Relaxed surfaces of AgGaSe2 (I-42d)

Miller indices refer to the conventional cell with roughly a = 6.0 Å, c = 11.0 Å. A slab's termination, or an adsorbate's site, needn't be the most stable one. Unless it was free, the lattice is the bulk crystal's, which may come from another functional.

A (110) slab with O added as an adsorbate (Ag4Ga4OSe8), relaxed in r2SCAN+rVV10 with the first 8 atoms held:
17
Lattice="6.9096 0 0 -1.7201 6.6921 0 0 0 21.0162" pbc="T T F"
Se 2.677 6.171 5.703
Se 0.018 2.441 6.169
Ag 2.233 3.863 6.643
Ga 6.346 0.173 6.656
Se -0.723 5.751 8.067
Ag 3.455 0 8.2
Ga -0.86 3.346 8.2
Se 3.755 2.614 8.332
Se 0.309 2.705 10.224
Ga 2.645 3.419 10.31
Se 2.925 5.805 10.344
Ag 0.37 0.043 10.499
Ag -1.054 4.206 11.846
Ga 1.557 6.679 12.036
O 4.361 1.392 12.423
Se 3.611 3.032 12.491
Se -0.473 6.42 12.981

A (110) slab with O added as an adsorbate (Ag4Ga4OSe8), relaxed in r2SCAN+rVV10 with the first 8 atoms held:
17
Lattice="6.9096 0 0 -1.7201 6.6921 0 0 0 21.0162" pbc="T T F"
Se 2.677 6.171 5.703
Se 0.018 2.441 6.169
Ag 2.233 3.863 6.643
Ga 6.346 0.173 6.656
Se -0.723 5.751 8.067
Ag 3.455 0 8.2
Ga -0.86 3.346 8.2
Se 3.755 2.614 8.332
Se 0.256 2.533 10.158
Ga 2.501 3.382 10.242
Se 2.874 5.768 10.479
Ag -1.359 6.445 10.588
O 2.992 2.166 11.59
Ga 3.201 0.256 12.056
Ag -0.868 3.893 12.075
Se -0.472 6.215 13.027
Se 4.198 2.287 13.062

A (110) slab with O added as an adsorbate (Ag4Ga4OSe8), relaxed in r2SCAN+rVV10 with the first 8 atoms held:
17
Lattice="6.9096 0 0 -1.7201 6.6921 0 0 0 21.0162" pbc="T T F"
Se 2.677 6.171 5.703
Se 0.018 2.441 6.169
Ag 2.233 3.863 6.643
Ga 6.346 0.173 6.656
Se -0.723 5.751 8.067
Ag 3.455 0 8.2
Ga -0.86 3.346 8.2
Se 3.755 2.614 8.332
Se 0.371 2.547 10.087
Ga 2.625 3.43 10.323
Se 3.015 5.835 10.404
Ag -1.167 6.53 10.666
Ga 3.069 0.183 11.731
Ag 5.62 2.893 12.017
Se 3.212 2.448 12.432
Se -0.281 5.849 13.08
O 0.102 4.183 13.156

A (110) slab with S added as an adsorbate (Ag4Ga4SSe8), relaxed in r2SCAN+rVV10 with the first 8 atoms held:
17
Lattice="6.9096 0 0 -1.7201 6.6921 0 0 0 21.0162" pbc="T T F"
Se 2.677 6.171 5.703
Se 0.018 2.441 6.169
Ag 2.233 3.863 6.643
Ga 6.346 0.173 6.656
Se -0.723 5.751 8.067
Ag 3.455 0 8.2
Ga -0.86 3.346 8.2
Se 3.755 2.614 8.332
Se 0.308 2.604 10.188
Ga 2.614 3.393 10.341
Se 2.933 5.82 10.371
Ag -1.109 6.545 10.548
Ag 5.639 3.816 11.87
Ga 3.356 0.132 12.095
Se 3.401 2.479 12.413
Se -0.922 6.072 13.069
S 1.165 5.567 13.834

A (110) slab with S added as an adsorbate (Ag4Ga4SSe8), relaxed in r2SCAN+rVV10 with the first 8 atoms held:
17
Lattice="6.9096 0 0 -1.7201 6.6921 0 0 0 21.0162" pbc="T T F"
Se 2.677 6.171 5.703
Se 0.018 2.441 6.169
Ag 2.233 3.863 6.643
Ga 6.346 0.173 6.656
Se -0.723 5.751 8.067
Ag 3.455 0 8.2
Ga -0.86 3.346 8.2
Se 3.755 2.614 8.332
Se 0.294 2.638 10.232
Ga 2.632 3.363 10.374
Se 2.79 5.811 10.408
Ag -1.534 6.632 10.4
Ag 5.729 4.09 11.862
Ga 3.332 0.184 12.215
Se 3.565 2.553 12.425
S -0.677 6.351 12.807
Se 1.112 5.463 14.007

A (110) slab with S added as an adsorbate (Ag4Ga4SSe8), relaxed in r2SCAN+rVV10 with the first 8 atoms held:
17
Lattice="6.9096 0 0 -1.7201 6.6921 0 0 0 21.0162" pbc="T T F"
Se 2.677 6.171 5.703
Se 0.018 2.441 6.169
Ag 2.233 3.863 6.643
Ga 6.346 0.173 6.656
Se -0.723 5.751 8.067
Ag 3.455 0 8.2
Ga -0.86 3.346 8.2
Se 3.755 2.614 8.332
Se 0.317 2.553 10.159
Ag 5.154 6.519 10.309
Ga 2.628 3.295 10.396
Se 2.611 5.739 10.47
Ga 3.01 0.128 12.164
Ag -0.859 3.452 12.301
Se 3.593 2.458 12.454
S 0.756 0.134 12.633
Se 0.315 5.268 13.785

A (110) slab with S added as an adsorbate (Ag4Ga4SSe8), relaxed in r2SCAN+rVV10 with the first 8 atoms held:
17
Lattice="6.9096 0 0 -1.7201 6.6921 0 0 0 21.0162" pbc="T T F"
Se 2.677 6.171 5.703
Se 0.018 2.441 6.169
Ag 2.233 3.863 6.643
Ga 6.346 0.173 6.656
Se -0.723 5.751 8.067
Ag 3.455 0 8.2
Ga -0.86 3.346 8.2
Se 3.755 2.614 8.332
Se 0.349 2.576 10.12
Ga 2.619 3.43 10.316
Se 2.939 5.84 10.439
Ag -1.236 6.542 10.602
Ga 2.982 0.247 11.712
Ag 5.811 2.91 12.289
Se 3.339 2.481 12.388
Se -0.442 6.098 13.115
S 0.429 4.174 13.683
